Relaxed structures: F-43m GaN(110) on P4mm BaTiO3(110)

3 cells of GaN(110) on 2 of BaTiO3(110), with [1-1-2] along [1-10]; the film is strained by +3.7% and +2.1% in the plane and −1.2% along its normal. The learned potential PET-MAD placed the film on the substrate, for up to three pairs of terminations. DFT then relaxed up to 6 Å on each side of the interface, with the rest of the substrate held and the rest of the film rigid, and the same atoms of each slab alone.

The strained slab of F-43m GaN(110) alone (36 Ga and 36 N atoms), relaxed in r2SCAN+rVV10:
72
Lattice="0 5.6231 0 -8.0758 0 0 0 0 30.24" pbc="T T F"
N -4.136 1.068 6.522
N -1.444 2.942 6.522
N -6.828 4.817 6.522
Ga -2.3 1.303 6.728
Ga -7.684 3.178 6.728
Ga -4.992 5.052 6.728
Ga -7.556 0.195 8.014
N -1.461 0.152 8.047
N -6.844 2.026 8.047
Ga -4.864 2.07 8.014
N -4.153 3.901 8.047
Ga -2.172 3.944 8.014
N -4.166 1.108 9.631
Ga -2.166 1.124 9.649
Ga -7.55 2.998 9.649
N -1.474 2.982 9.631
N -6.858 4.857 9.631
Ga -4.858 4.872 9.649
Ga -7.545 0.18 11.192
N -1.469 0.164 11.198
N -6.853 2.038 11.198
Ga -4.853 2.054 11.192
N -4.161 3.913 11.198
Ga -2.161 3.929 11.192
N -4.163 1.105 12.762
Ga -2.162 1.119 12.762
Ga -7.546 2.994 12.762
N -1.471 2.98 12.762
N -6.855 4.854 12.762
Ga -4.854 4.868 12.762
Ga -7.546 0.182 14.332
N -1.471 0.168 14.332
N -6.855 2.042 14.332
Ga -4.854 2.056 14.332
N -4.163 3.917 14.332
Ga -2.162 3.931 14.332
N -4.163 1.105 15.903
Ga -2.162 1.119 15.903
Ga -7.546 2.994 15.903
N -1.471 2.98 15.903
N -6.855 4.854 15.903
Ga -4.854 4.868 15.903
Ga -7.546 0.182 17.474
N -1.471 0.168 17.474
N -6.855 2.042 17.474
Ga -4.854 2.056 17.474
N -4.163 3.917 17.474
Ga -2.162 3.931 17.474
N -4.163 1.105 19.045
Ga -2.162 1.119 19.045
Ga -7.546 2.994 19.045
N -1.471 2.98 19.045
N -6.855 4.854 19.045
Ga -4.854 4.868 19.045
Ga -7.552 0.19 20.587
N -1.477 0.176 20.613
N -6.861 2.05 20.613
Ga -4.86 2.065 20.587
N -4.169 3.925 20.613
Ga -2.168 3.939 20.587
N -4.157 1.094 22.192
Ga -2.175 1.136 22.228
Ga -7.559 3.01 22.228
N -1.465 2.969 22.192
N -6.849 4.843 22.192
Ga -4.867 4.885 22.228
Ga -7.688 0.366 23.508
Ga -4.997 2.24 23.508
Ga -2.305 4.114 23.508
N -1.447 0.128 23.717
N -6.831 2.003 23.717
N -4.139 3.877 23.717
